Relaxed structures: R-3m RbSmO2(0001) on C2/m As2Te3(001)

8 cells of RbSmO2(0001) on 3 of As2Te3(001), with [5-1-40] along [1-30]; the film is strained by +2.6% and −2.5% in the plane and +0.1% along its normal. The learned potential PET-MAD placed the film on the substrate, for up to three pairs of terminations. DFT then relaxed up to 6 Å on each side of the interface, with the rest of the substrate held and the rest of the film rigid, and the same atoms of each slab alone.

The interface (36 As, 48 O, 24 Rb, 24 Sm and 54 Te atoms), relaxed in r2SCAN+rVV10:
186
Lattice="-6.0325 -7.3267 0 6.0325 -7.3267 0 0 0 64" pbc="T T F"
As -1.996 -7.676 7.033
As 2.025 -7.676 7.033
As 0.014 -0.349 7.033
Te 0.003 -12.551 7.88
Te -2.008 -5.224 7.88
Te 2.014 -5.224 7.88
Te -4.007 -8.746 8.47
Te 0.014 -8.746 8.47
Te 4.036 -8.746 8.47
As -4.025 -6.027 9.849
As -0.003 -6.027 9.849
As 4.018 -6.027 9.849
Te -2.01 -10.848 10.946
Te 2.012 -10.848 10.946
Te 0.001 -3.521 10.946
Te -0.002 -14.357 11.602
Te -2.012 -7.03 11.602
Te 2.009 -7.03 11.602
As 0 -11.829 12.698
As -2.011 -4.503 12.698
As 2.011 -4.503 12.698
Te -4.022 -9.211 14.158
Te 0 -9.211 14.158
Te 4.022 -9.211 14.158
Te -4.022 -5.407 14.629
Te 0 -5.407 14.629
Te 4.022 -5.407 14.629
As -2.011 -10.3 15.655
As 2.011 -10.3 15.655
As 0 -2.974 15.655
As 0 -14.109 16.909
As -2.011 -6.782 16.909
As 2.011 -6.782 16.909
Te 0 -11.675 17.936
Te -2.011 -4.349 17.936
Te 2.011 -4.349 17.936
Te -4.022 -7.872 18.407
Te 0 -7.872 18.407
Te 4.022 -7.872 18.407
As -4.022 -5.253 19.867
As 0 -5.253 19.867
As 4.022 -5.253 19.867
Te -2.011 -10.048 20.952
Te 2.011 -10.048 20.952
Te 0 -2.721 20.952
Te 0 -13.552 21.602
Te -2.011 -6.225 21.602
Te 2.011 -6.225 21.602
As 0 -11.02 22.688
As -2.011 -3.693 22.688
As 2.011 -3.693 22.688
Te -4.022 -8.401 24.147
Te 0 -8.401 24.147
Te 4.022 -8.401 24.147
Te -2.011 -11.924 24.619
Te 2.011 -11.924 24.619
Te 0 -4.597 24.619
As -2.011 -9.491 25.645
As 2.011 -9.491 25.645
As 0 -2.164 25.645
As 0 -13.299 26.899
As -2.011 -5.972 26.899
As 2.011 -5.972 26.899
Te 0 -10.866 27.925
Te -2.011 -3.539 27.925
Te 2.011 -3.539 27.925
Te -4.022 -7.062 28.397
Te 0 -7.062 28.397
Te 4.022 -7.062 28.397
As -2.011 -11.77 29.857
As 2.011 -11.77 29.857
As 0 -4.443 29.857
Te -1.986 -9.259 30.963
Te 2.014 -9.268 30.984
Te -0.026 -1.933 30.965
Te -0.008 -12.758 31.599
Te -2.005 -5.431 31.602
Te 2.014 -5.438 31.574
As 2.013 -2.941 32.623
As 0.012 -10.282 32.707
As -2.02 -2.955 32.713
Te -4.023 -7.531 33.855
Te 0.03 -7.559 34.047
Te 4.006 -7.558 34.074
Te -2.037 -11.061 34.64
Te 0.032 -3.743 34.643
Te 2.009 -11.066 34.758
As -2.087 -8.562 35.359
As 0.093 -1.25 35.372
As 2.006 -8.6 35.551
Rb -0.904 -6.563 38.117
Rb 4.982 -6.576 38.124
Rb -0.875 -10.296 38.165
Rb -1.121 -2.967 38.176
O -2.033 -12.11 39.994
O -2.02 -8.442 39.978
O 3.977 -8.44 39.999
O -2.042 -4.785 40.002
O -5.224 -6.606 40.12
O 0.826 -6.612 40.149
O 0.804 -2.957 40.119
O 0.839 -10.277 40.158
Sm -3.118 -10.277 41.072
Sm 2.912 -10.277 41.131
Sm -3.114 -6.617 41.075
Sm 2.914 -6.613 41.108
Sm -0.086 -1.117 41.242
Sm -0.086 -12.117 41.27
Sm -0.09 -8.441 41.267
Sm -0.086 -4.778 41.267
O -4.052 -8.448 42.322
O 1.982 -4.772 42.342
O 1.981 -12.118 42.351
O -1.141 -10.276 42.41
O 1.978 -8.444 42.361
O -1.139 -6.616 42.415
O 4.905 -6.618 42.419
O -1.123 -2.947 42.422
Rb -2.067 -12.109 44.436
Rb 0.949 -10.278 44.436
Rb -2.067 -8.446 44.436
Rb 3.965 -8.446 44.436
Rb -5.084 -6.614 44.436
Rb 0.949 -6.614 44.436
Rb -2.067 -4.783 44.436
Rb 0.949 -2.951 44.436
O -0.055 -12.11 46.51
O -3.071 -10.278 46.51
O 2.961 -10.278 46.51
O -0.055 -8.446 46.51
O -3.071 -6.615 46.51
O 2.962 -6.615 46.51
O -0.055 -4.783 46.51
O -0.055 -1.12 46.51
Sm 1.954 -12.11 47.69
Sm -1.062 -10.278 47.69
Sm -4.078 -8.446 47.69
Sm 1.954 -8.446 47.69
Sm -1.062 -6.615 47.69
Sm 4.97 -6.615 47.69
Sm 1.954 -4.783 47.69
Sm -1.062 -2.951 47.69
O -2.069 -12.11 48.87
O 0.947 -10.278 48.87
O -2.069 -8.447 48.87
O 3.963 -8.447 48.87
O -5.086 -6.615 48.87
O 0.947 -6.615 48.87
O -2.069 -4.783 48.87
O 0.947 -2.952 48.87
Rb -0.057 -12.109 50.944
Rb -3.073 -10.278 50.944
Rb 2.96 -10.278 50.944
Rb -0.057 -8.446 50.944
Rb -3.073 -6.614 50.944
Rb 2.96 -6.614 50.944
Rb -0.056 -4.783 50.944
Rb -0.056 -1.119 50.944
O 1.938 -12.113 53.031
O -1.001 -10.281 52.979
O -4.094 -8.449 53.031
O 1.938 -8.449 53.031
O -1.001 -6.618 52.979
O 5.031 -6.618 52.979
O 1.938 -4.786 53.031
O -1.001 -2.955 52.979
Sm -2.054 -12.111 54.076
Sm -2.054 -8.448 54.076
Sm 3.979 -8.448 54.076
Sm -2.054 -4.785 54.076
Sm 0.991 -10.282 54.194
Sm -5.041 -6.619 54.194
Sm 0.991 -6.619 54.194
Sm 0.991 -2.955 54.194
O -2.981 -10.28 55.155
O 3.051 -10.28 55.155
O -2.981 -6.617 55.155
O 3.051 -6.617 55.155
O -0.096 -12.112 55.281
O -0.096 -8.449 55.281
O -0.096 -4.786 55.281
O -0.096 -1.122 55.281
Rb -1.139 -10.284 57.094
Rb -1.139 -6.62 57.094
Rb 4.893 -6.62 57.094
Rb -1.139 -2.957 57.094

The strained slab of R-3m RbSmO2(0001) alone (48 O, 24 Rb and 24 Sm atoms), relaxed in r2SCAN+rVV10:
96
Lattice="-6.0325 -7.3267 0 6.0325 -7.3267 0 0 0 32" pbc="T T F"
Rb -0.977 -10.294 6.537
Rb -0.977 -6.63 6.537
Rb 5.055 -6.63 6.538
Rb -0.978 -2.967 6.538
O -2.023 -12.125 8.261
O -2.023 -8.462 8.261
O 4.009 -8.462 8.261
O -2.023 -4.799 8.261
O 0.821 -10.293 8.422
O -5.212 -6.63 8.422
O 0.821 -6.63 8.422
O 0.821 -2.967 8.422
Sm -3.124 -10.294 9.417
Sm 2.908 -10.293 9.418
Sm -3.124 -6.63 9.418
Sm 2.908 -6.63 9.417
Sm -0.089 -12.125 9.585
Sm -0.089 -8.462 9.585
Sm -0.088 -4.798 9.585
Sm -0.088 -1.135 9.585
O 1.988 -12.125 10.637
O -4.044 -8.462 10.637
O 1.989 -8.462 10.637
O 1.988 -4.798 10.637
O -1.134 -10.294 10.717
O -1.135 -6.631 10.717
O 4.898 -6.63 10.717
O -1.134 -2.967 10.717
Rb -2.067 -12.123 12.749
Rb 0.949 -10.292 12.749
Rb -2.067 -8.46 12.749
Rb 3.966 -8.46 12.749
Rb -5.083 -6.628 12.749
Rb 0.949 -6.628 12.749
Rb -2.067 -4.796 12.749
Rb 0.949 -2.965 12.749
O -0.054 -12.123 14.823
O -3.07 -10.292 14.823
O 2.962 -10.292 14.823
O -0.054 -8.46 14.823
O -3.07 -6.628 14.823
O 2.962 -6.628 14.823
O -0.054 -4.797 14.823
O -0.054 -1.133 14.823
Sm 1.955 -12.123 16.003
Sm -1.061 -10.292 16.003
Sm -4.078 -8.46 16.003
Sm 1.955 -8.46 16.003
Sm -1.062 -6.628 16.003
Sm 4.971 -6.628 16.003
Sm 1.955 -4.797 16.003
Sm -1.062 -2.965 16.003
O -2.069 -12.124 17.183
O 0.947 -10.292 17.183
O -2.069 -8.46 17.183
O 3.963 -8.46 17.183
O -5.085 -6.629 17.183
O 0.947 -6.629 17.183
O -2.069 -4.797 17.183
O 0.947 -2.965 17.183
Rb -0.056 -12.123 19.257
Rb -3.072 -10.292 19.257
Rb 2.96 -10.292 19.257
Rb -0.056 -8.46 19.257
Rb -3.072 -6.628 19.257
Rb 2.96 -6.628 19.257
Rb -0.056 -4.796 19.257
Rb -0.056 -1.133 19.257
O 1.939 -12.126 21.344
O -1.001 -10.295 21.293
O -4.094 -8.463 21.344
O 1.939 -8.463 21.344
O -1.001 -6.632 21.293
O 5.032 -6.632 21.293
O 1.939 -4.8 21.344
O -1.001 -2.968 21.293
Sm -2.053 -12.125 22.389
Sm -2.053 -8.462 22.389
Sm 3.979 -8.462 22.389
Sm -2.053 -4.798 22.389
Sm 0.992 -10.296 22.507
Sm -5.041 -6.632 22.507
Sm 0.991 -6.632 22.507
Sm 0.992 -2.969 22.507
O -2.981 -10.294 23.468
O 3.051 -10.294 23.468
O -2.981 -6.63 23.468
O 3.051 -6.63 23.468
O -0.096 -12.126 23.595
O -0.096 -8.463 23.595
O -0.096 -4.799 23.595
O -0.096 -1.136 23.595
Rb -1.139 -10.297 25.407
Rb -1.139 -6.634 25.407
Rb 4.894 -6.634 25.407
Rb -1.139 -2.971 25.407
